Relaxed structures: monolayer GeS on PdTe2

The learned potential PET-MAD placed the sheet on the contact. DFT then relaxed the sheet and the contact's outer planes.

The sheet on a slab of the contact (Ge16Pd18S16Te36), relaxed in r2SCAN+rVV10:
86
Lattice="-7.065 0 0 -3.5325 -18.4268 0 0 0 27.7723" pbc="T T F"
Te -4.71 -16.379 7.105
Te -8.242 -14.332 7.105
Te -4.71 -12.285 7.105
Te -8.242 -10.237 7.105
Te -4.71 -8.19 7.105
Te -1.177 -6.142 7.105
Te -4.71 -4.095 7.105
Te -1.177 -2.047 7.105
Te -4.71 0 7.105
Pd -9.42 -16.379 8.46
Pd -5.888 -14.332 8.46
Pd -2.355 -12.285 8.46
Pd -5.888 -10.237 8.46
Pd -2.355 -8.19 8.46
Pd -5.888 -6.142 8.46
Pd -2.355 -4.095 8.46
Pd -5.888 -2.047 8.46
Pd -2.355 0 8.46
Te -7.065 -16.379 9.783
Te -3.533 -14.332 9.783
Te -7.065 -12.285 9.783
Te -3.533 -10.237 9.783
Te -7.065 -8.19 9.783
Te -3.533 -6.142 9.783
Te -7.065 -4.095 9.783
Te -3.533 -2.047 9.783
Te 0 0 9.783
Te -8.231 -10.227 12.249
Te -8.221 -6.139 12.229
Te -1.157 -2.044 12.228
Te -8.241 -18.419 12.26
Te -4.701 -16.386 12.252
Te -8.239 -14.322 12.264
Te -4.704 -12.299 12.269
Te -4.704 -8.203 12.269
Te -4.705 -4.099 12.258
Pd -2.336 -4.097 13.541
Pd -9.422 -16.368 13.592
Pd -5.878 -14.345 13.592
Pd -2.353 -12.272 13.583
Pd -5.878 -10.249 13.601
Pd -2.343 -8.183 13.564
Pd -5.878 -6.145 13.595
Pd -5.883 -2.043 13.589
Pd -2.341 -0.012 13.561
Te -3.54 -18.408 14.934
Te -7.051 -16.418 14.933
Te -3.527 -14.303 14.949
Te -7.065 -12.305 14.941
Te -3.509 -10.211 14.945
Te -7.067 -8.19 14.933
Te -3.495 -6.133 14.927
Te -7.075 -4.084 14.924
Te -3.5 -2.076 14.919
Ge -4.021 -16.196 18.022
Ge -7.544 -6.971 18.009
Ge -0.481 -2.376 17.985
Ge -7.552 -16.131 18.103
Ge -4.031 -11.581 18.084
Ge -7.544 -11.546 18.067
Ge -4.039 -6.958 18.112
Ge -4.032 -2.316 18.119
S -9.294 -17.782 18.331
S -5.809 -17.788 18.315
S -9.304 -13.175 18.336
S -2.259 -8.573 18.31
S -5.769 -3.975 18.335
S -2.275 -3.963 18.291
S -5.802 -13.193 18.352
S -5.79 -8.597 18.355
S -4.018 -15.461 20.339
S -0.488 -1.636 20.317
S -7.557 -10.844 20.423
S -4.018 -10.845 20.39
S -7.557 -6.235 20.353
S -4.017 -6.233 20.424
S -7.552 -15.454 20.461
S -4.016 -1.628 20.459
Ge -2.241 -4.617 20.633
Ge -9.325 -13.851 20.671
Ge -5.774 -13.851 20.683
Ge -5.79 -9.24 20.688
Ge -2.249 -9.229 20.653
Ge -5.798 -4.631 20.668
Ge -5.799 -0.03 20.665
Ge -2.234 -0.02 20.652

The sheet on a slab of the contact (Ge12Pd14S12Te28), relaxed in r2SCAN+rVV10:
66
Lattice="-7.065 0 0 -3.5325 -13.8201 0 0 0 28.066" pbc="T T F"
Te -4.71 -11.846 7.133
Te -8.242 -9.871 7.133
Te -4.71 -7.897 7.133
Te -8.242 -5.923 7.133
Te -4.71 -3.949 7.133
Te -1.177 -1.974 7.133
Te -4.71 0 7.133
Pd -9.42 -11.846 8.534
Pd -5.888 -9.871 8.534
Pd -2.355 -7.897 8.534
Pd -5.888 -5.923 8.534
Pd -2.355 -3.949 8.534
Pd -5.888 -1.974 8.534
Pd -2.355 0 8.534
Te -7.065 -11.846 9.893
Te -3.533 -9.871 9.893
Te -7.065 -7.897 9.893
Te -3.532 -5.923 9.893
Te -7.065 -3.949 9.893
Te -3.533 -1.974 9.893
Te 0 0 9.893
Te -4.785 -11.836 12.374
Te -8.328 -9.86 12.42
Te -4.789 -7.893 12.402
Te -8.328 -5.908 12.419
Te -4.794 -3.953 12.425
Te -1.258 -1.965 12.39
Te -4.795 -0.001 12.422
Pd -5.988 -13.814 13.743
Pd -9.532 -11.839 13.771
Pd -5.984 -9.875 13.751
Pd -2.469 -7.886 13.779
Pd -5.989 -5.927 13.78
Pd -2.465 -3.935 13.772
Pd -5.995 -1.973 13.78
Te -3.674 -13.808 15.164
Te -7.187 -11.857 15.154
Te -3.673 -9.858 15.172
Te -7.188 -7.923 15.164
Te -3.661 -5.9 15.183
Te -7.197 -3.953 15.17
Te -3.655 -1.951 15.17
Ge -3.677 -12.297 18.26
Ge -3.676 -7.703 18.291
Ge -7.208 -3.047 18.308
Ge -7.202 -12.249 18.404
Ge -7.205 -7.631 18.375
Ge -3.672 -3.075 18.364
S -8.949 -9.29 18.582
S -5.467 -9.293 18.582
S -5.454 -4.683 18.587
S -1.896 -4.687 18.585
S -5.427 -0.074 18.581
S -1.922 -0.082 18.579
S -3.679 -11.561 20.599
S -3.68 -6.956 20.605
S -7.211 -11.557 20.737
S -7.21 -6.953 20.729
S -7.21 -2.343 20.663
S -3.679 -2.344 20.673
Ge -8.99 -9.951 20.923
Ge -5.427 -9.948 20.922
Ge -5.434 -5.342 20.925
Ge -1.918 -5.348 20.924
Ge -5.448 -0.73 20.92
Ge -1.903 -0.733 20.919
